Relaxed surfaces of Ir2B (P63/mmc)

Miller indices refer to the conventional cell with roughly a = 2.8 Å, c = 10.1 Å. A slab's termination, or an adsorbate's site, needn't be the most stable one. Unless it was free, the lattice is the bulk crystal's, which may come from another functional.

A (0001) slab (4 B and 8 Ir atoms), relaxed in r2SCAN:
12
Lattice="2.7652 0 0 -1.3826 2.3947 0 0 0 33.3613" pbc="T T F"
Ir 1.383 0.798 7.185
B 0 1.596 8.629
Ir 1.383 0.798 10.166
Ir 0 1.596 12.559
B 1.383 0.798 14.014
Ir 0 1.596 15.484
Ir 1.383 0.798 17.877
B 0 1.596 19.348
Ir 1.383 0.798 20.802
Ir 0 1.596 23.195
B 1.383 0.798 24.733
Ir 0 1.596 26.176
